Relaxed point defects in Nb17Ge15Hf16 (Cm)

Each is one defect in a periodic cell, named by the atoms that it adds and removes. Nearby atoms may have rearranged, and its site needn't be the most stable one. Unless it was free, the lattice is the bulk crystal's, which may come from another functional.

One Nb vacancy (Ge30Hf32Nb33), relaxed in r2SCAN:
95
Lattice="7.0444 -7.2525 8.5551 7.0444 7.2525 8.5551 -7.1037 7.2525 8.5793" pbc="T T T"
Hf 0.274 -0.017 1.46
Ge 1.768 -1.824 3.046
Ge 1.773 1.792 3.045
Nb -0.938 1.785 3.775
Nb 0.903 -0.009 4.829
Nb 0.894 3.603 4.756
Ge -1.809 3.624 5.451
Hf 3.264 -1.861 5.625
Hf 3.238 1.814 5.643
Hf -0.463 1.887 7.133
Hf -0.374 5.421 7.133
Ge 1.743 3.58 7.319
Nb 1.565 -0.092 7.408
Nb 4.442 -3.646 8.028
Nb 4.435 -0.016 8.004
Nb -2.669 3.64 8.046
Nb 4.435 3.607 8.029
Nb 2.56 1.746 9.044
Nb 2.568 5.419 9.041
Nb -4.532 5.52 9.004
Nb 2.574 -1.789 9.067
Ge 5.293 -1.824 9.739
Ge 5.287 1.789 9.742
Ge -1.832 5.446 9.754
Ge 5.24 5.41 9.774
Hf 7.387 -3.673 9.925
Hf 7.4 -0.016 9.933
Hf 7.387 3.638 9.926
Hf 0.212 -0.021 10.045
Hf 0.29 3.618 9.981
Hf 0.314 7.237 9.959
Hf 3.828 -3.624 11.4
Hf 3.86 -0.016 11.42
Hf -3.24 3.617 11.439
Hf 3.824 3.589 11.395
Hf -3.237 7.235 11.409
Hf 3.812 7.237 11.408
Ge 8.806 -1.839 11.589
Ge 1.735 1.764 11.643
Ge 8.807 1.806 11.589
Ge 1.729 5.416 11.609
Ge 1.73 9.057 11.609
Ge 1.733 -1.802 11.654
Nb 6.119 -1.828 12.301
Nb 6.12 1.792 12.298
Nb -0.958 5.416 12.318
Nb 6.105 5.434 12.329
Nb -0.96 9.055 12.318
Nb -0.936 1.763 12.359
Nb 7.961 -0.016 13.308
Nb 0.88 3.599 13.332
Nb 7.937 3.616 13.313
Nb 0.883 7.236 13.32
Nb 0.877 10.868 13.336
Nb 0.925 -0.018 13.463
Ge 5.258 -0.017 14.003
Ge -1.788 3.58 14.048
Ge 5.224 3.586 13.994
Ge -1.783 7.238 14.035
Ge 5.205 7.236 14.026
Ge -1.8 10.882 14.048
Hf 3.177 -1.847 14.212
Hf 10.216 -1.838 14.228
Hf 3.172 1.807 14.211
Hf 10.218 1.806 14.227
Hf 3.131 5.405 14.232
Hf 3.134 9.066 14.235
Hf -0.41 1.782 15.745
Hf 6.668 1.8 15.688
Hf 6.535 5.306 15.684
Hf -0.377 5.406 15.696
Hf -0.378 9.065 15.696
Hf -0.414 12.682 15.745
Ge 8.772 -0.012 15.877
Ge 1.705 3.566 15.884
Ge 8.787 3.652 15.871
Ge 1.717 7.236 15.885
Ge 1.708 10.902 15.884
Nb 4.365 -0.018 16.55
Nb 11.458 -0.016 16.615
Nb 4.368 3.573 16.599
Nb 4.415 7.235 16.621
Nb 2.51 1.695 17.559
Nb 9.613 1.807 17.597
Nb 2.547 5.418 17.604
Nb 2.551 9.052 17.605
Ge 5.21 1.771 18.31
Ge 12.285 1.808 18.33
Ge 5.192 5.389 18.361
Ge 5.2 9.077 18.357
Hf 7.33 3.601 18.54
Hf 3.802 3.602 19.997
Hf 3.803 7.235 20.002
Nb 6.104 5.451 20.916
Ge 5.217 7.235 22.639
